Relaxed crystal structures

Co3RuN4 (P-43m), relaxed in r2SCAN:
{"group": "P-43m", "cell": {"a": 4.329}, "sites": [["Ru", "1a", 0, 0, 0], ["Co", "3c", 0, 0.5, 0.5], ["N", "4e", 0.2548, 0.2548, 0.2548]]}

Co3RuBe4 (Fmm2), relaxed in r2SCAN:
{"group": "Fmm2", "cell": {"a": 5.232, "b": 7.555, "c": 7.611}, "sites": [["Co", "4a", 0, 0, 0], ["Co", "8c", 0, 0.2347, 0.1949], ["Ru", "4a", 0, 0, 0.4713], ["Be", "8b", 0.25, 0.25, 0.4401], ["Be", "8d", 0.2191, 0, 0.7388]]}

Re4Co3Ru (P-6m2), relaxed in r2SCAN:
{"group": "P-6m2", "cell": {"a": 5.371, "c": 4.211}, "sites": [["Ru", "1a", 0, 0, 0], ["Co", "3j", 0.5062, 0.4938, 0], ["Re", "1f", "2/3", "1/3", 0.5], ["Re", "3k", 0.1696, 0.8304, 0.5]]}

Co3RuB4 (Pm), relaxed in r2SCAN:
{"group": "Pm", "cell": {"a": 5.333, "b": 3.067, "c": 3.997, "beta": 91.26}, "sites": [["Ru", "1a", 0.177, 0, 0.125], ["Co", "1a", 0.6733, 0, 0.3732], ["Co", "1b", 0.3261, 0.5, 0.6259], ["Co", "1b", 0.8061, 0.5, 0.8758], ["B", "1a", 0.0178, 0, 0.6283], ["B", "1a", 0.5384, 0, 0.8706], ["B", "1b", 0.4764, 0.5, 0.1217], ["B", "1b", 0.9519, 0.5, 0.3968]]}

Co3RuB5 (Cm), relaxed in r2SCAN:
{"group": "Cm", "cell": {"a": 9.804, "b": 2.775, "c": 5.699, "beta": 90.26}, "sites": [["Ru", "2a", 0.357, 0, 0.27], ["Co", "2a", 0.6335, 0, 0.7342], ["Co", "2a", 0.0929, 0, 0.1475], ["Co", "2a", 0.9043, 0, 0.8677], ["B", "2a", 0.7356, 0, 0.0575], ["B", "2a", 0.5629, 0, 0.4011], ["B", "2a", 0.4335, 0, 0.6262], ["B", "2a", 0.1763, 0, 0.4851], ["B", "2a", 0.8136, 0, 0.5536]]}

Co3RuB5 (Cmcm), relaxed in r2SCAN:
{"group": "Cmcm", "cell": {"a": 2.968, "b": 31.853, "c": 3.026}, "sites": [["Co", "4c", 0, 0.0308, 0.25], ["Co", "4c", 0, 0.4204, 0.25], ["Co", "4c", 0, 0.2253, 0.25], ["Ru", "4c", 0, 0.8473, 0.25], ["B", "4c", 0, 0.4842, 0.25], ["B", "4c", 0, 0.093, 0.25], ["B", "4c", 0, 0.6232, 0.25], ["B", "4c", 0, 0.6815, 0.25], ["B", "4c", 0, 0.2884, 0.25]]}

Co3RuB5 (I41/amd), relaxed in r2SCAN:
{"group": "I4_1/amd", "origin": 2, "cell": {"a": 2.996, "c": 63.703}, "sites": [["Co", "8e", 0, 0.25, 0.0154], ["Co", "8e", 0, 0.25, 0.5398], ["Co", "8e", 0, 0.25, 0.1127], ["Ru", "8e", 0, 0.25, 0.9237], ["B", "8e", 0, 0.25, 0.5079], ["B", "8e", 0, 0.25, 0.0466], ["B", "8e", 0, 0.25, 0.4384], ["B", "8e", 0, 0.25, 0.4092], ["B", "8e", 0, 0.25, 0.6058]]}

Co3B4 (P-4m2), relaxed in r2SCAN:
{"group": "P-4m2", "cell": {"a": 2.955, "c": 6.071}, "sites": [["Co", "1a", 0, 0, 0], ["Co", "2g", 0, 0.5, 0.631], ["B", "2f", 0.5, 0.5, 0.1393], ["B", "2g", 0, 0.5, 0.298]]}

Co3RuB5 (P-1), relaxed in r2SCAN:
{"group": "P-1", "cell": {"a": 4.229, "b": 4.263, "c": 15.987, "alpha": 93.77, "beta": 93.75, "gamma": 90.65}, "sites": [["Co", "2i", 0.0124, 0.2623, 0.0496], ["Co", "2i", 0.0848, 0.835, 0.3397], ["Co", "2i", 0.1104, 0.3605, 0.4384], ["Co", "2i", 0.391, 0.1412, 0.5615], ["Co", "2i", 0.4148, 0.6651, 0.66], ["Co", "2i", 0.4875, 0.2376, 0.9504], ["Ru", "2i", 0.1995, 0.9784, 0.8045], ["Ru", "2i", 0.2975, 0.575, 0.1953], ["B", "2i", 0.0193, 0.7692, 0.077], ["B", "2i", 0.0787, 0.3283, 0.3132], ["B", "2i", 0.117, 0.8675, 0.4686], ["B", "2i", 0.1888, 0.4473, 0.7479], ["B", "2i", 0.2155, 0.4753, 0.8628], ["B", "2i", 0.2843, 0.0436, 0.1373], ["B", "2i", 0.3152, 0.0729, 0.2521], ["B", "2i", 0.3827, 0.6334, 0.5315], ["B", "2i", 0.4219, 0.1723, 0.6874], ["B", "2i", 0.4811, 0.7311, 0.9242]]}
